Relaxed structures: Pa-3 SrN2O6(100) on Fm-3m RbI(100)

1 cell of SrN2O6(100) on 2 of RbI(100), with [001] along [001]; the film is strained by −4.8% and −4.8% in the plane and +6.3% along its normal. The learned potential PET-MAD placed the film on the substrate, for up to three pairs of terminations. DFT then relaxed up to 6 Å on each side of the interface, with the rest of the substrate held and the rest of the film rigid, and the same atoms of each slab alone.

The strained slab of Pa-3 SrN2O6(100) alone (20 N, 60 O and 10 Sr atoms), relaxed in r2SCAN+rVV10:
90
Lattice="5.1726 5.1726 0 -5.1726 5.1726 0 0 0 33.6" pbc="T T F"
O 1.223 3.697 6.705
O 3.703 6.399 6.706
O 0.655 0.827 6.991
O 0.835 5.822 6.974
N -0.416 1.343 7.339
N 1.343 4.754 7.331
O -0.433 2.037 8.427
O 2.034 4.741 8.419
Sr 2.14 2.176 8.69
O -2.38 4.763 8.739
Sr 2.171 7.316 8.679
O -0.415 7.959 8.733
N -1.877 4.74 9.898
N -0.434 8.478 9.883
O 0.636 8.804 10.434
O -1.724 3.658 10.491
O -1.554 5.809 10.453
O -1.514 8.634 10.475
O 3.268 6.126 10.845
O 0.956 1.103 10.922
O 0.951 3.269 10.864
O 1.108 6.134 10.9
N 0.648 2.2 11.431
N 2.201 5.845 11.422
O 0.026 2.229 12.527
O 2.221 5.264 12.541
Sr -0.389 4.783 12.72
Sr 4.782 4.782 12.72
O -3.044 4.363 12.926
O -0.772 7.381 12.893
N -2.935 3.75 14.032
N -1.4 7.36 14
O -1.787 8.432 14.506
O -1.81 3.591 14.551
O -1.628 6.274 14.572
O 1.217 8.481 14.605
O 3.808 5.892 14.921
O 0.781 1.01 14.978
O 0.959 3.687 14.954
O 0.809 5.848 15.016
N -0.346 1.162 15.495
N 1.19 4.774 15.526
O -0.459 1.776 16.6
O 1.815 4.796 16.636
Sr 2.198 2.199 16.807
Sr 2.195 7.373 16.803
O -2.591 4.774 16.972
O -0.324 7.799 17.012
N -1.968 4.795 18.083
N -0.433 8.415 18.114
O -1.58 3.725 18.594
O -1.558 8.571 18.636
O -1.733 5.879 18.653
O 0.591 8.851 18.681
O 0.852 3.288 19.041
O 3.174 6.26 19.006
O 0.999 1.133 19.098
O 1.026 5.977 19.056
N 0.609 2.203 19.608
N 2.153 5.826 19.577
O -0.009 2.185 20.724
O 2.266 5.211 20.68
Sr -0.389 4.783 20.888
Sr 4.782 4.782 20.889
O -3.044 4.363 21.094
O -0.772 7.381 21.061
N -1.417 7.388 22.145
N -2.996 3.75 22.195
O -1.891 3.432 22.678
O -1.701 6.314 22.705
O -1.756 8.467 22.653
O 1.123 8.639 22.798
O 0.748 0.936 23.195
O 0.772 3.772 23.206
O 0.958 5.919 23.166
O 3.772 5.927 23.238
N -0.33 1.085 23.788
N 1.098 4.839 23.761
O -0.35 1.587 24.946
O 1.591 4.812 24.919
Sr -2.9 7.398 24.932
Sr 2.242 7.443 24.95
O -2.657 4.83 25.186
O -0.348 7.593 25.203
N -2.064 4.819 26.331
N -0.359 8.286 26.297
O -1.582 3.752 26.726
O -1.429 8.792 26.66
O 0.695 8.41 26.917
O -2.01 5.868 26.967
